Relaxed structures: Fm-3m LaN(100) on Fm-3m SrO(100)

1 cell of LaN(100) on 1 of SrO(100), with [01-1] along [011]; the film is strained by −2.7% and −2.7% in the plane and +2.1% along its normal. The learned potential PET-MAD placed the film on the substrate, for up to three pairs of terminations. DFT then relaxed up to 6 Å on each side of the interface, with the rest of the substrate held and the rest of the film rigid, and the same atoms of each slab alone.

The interface (9 La, 9 N, 7 O and 7 Sr atoms), relaxed in r2SCAN+rVV10:
32
Lattice="3.6408 0 0 0 3.6408 0 0 0 53.76" pbc="T T F"
Sr 3.64 0 7.224
O 1.819 1.816 7.295
O 3.639 0.001 9.775
Sr 1.821 1.822 9.774
Sr 0 0 12.356
O 1.82 1.82 12.356
O 0 0 14.93
Sr 1.82 1.82 14.93
Sr 0 0 17.504
O 1.82 1.82 17.504
Sr 1.822 1.82 20.066
O 0.002 3.64 20.067
O 1.823 1.819 22.646
Sr 0.003 3.639 22.63
La 1.827 1.818 25.294
N 3.64 3.639 25.379
N 1.824 1.819 27.896
La 0.005 3.638 27.959
La 1.825 1.818 30.685
N 0.004 3.638 30.685
N 1.825 1.818 33.385
La 0.004 3.638 33.385
La 1.825 1.818 36.084
N 0.004 3.638 36.084
N 1.825 1.818 38.783
La 0.004 3.638 38.783
La 1.825 1.818 41.482
N 0.004 3.638 41.482
La 0.007 3.639 44.112
N 1.823 1.82 44.198
N 0.002 3.632 46.59
La 1.826 1.819 46.704

The strained slab of Fm-3m LaN(100) alone (9 La and 9 N atoms), relaxed in r2SCAN+rVV10:
18
Lattice="3.6408 0 0 0 3.6408 0 0 0 34.56" pbc="T T F"
La 1.832 1.821 6.512
N 0.002 3.628 6.69
N 1.829 1.818 9.001
La 0.01 3.638 9.126
La 1.83 1.817 11.882
N 0.009 3.637 11.882
N 1.83 1.817 14.581
La 0.009 3.637 14.581
La 1.83 1.817 17.28
N 0.009 3.637 17.28
N 1.83 1.817 19.98
La 0.009 3.637 19.98
La 1.83 1.817 22.679
N 0.009 3.637 22.679
La 0.011 3.637 25.309
N 1.828 1.818 25.395
N 0.007 3.631 27.786
La 1.831 1.818 27.9
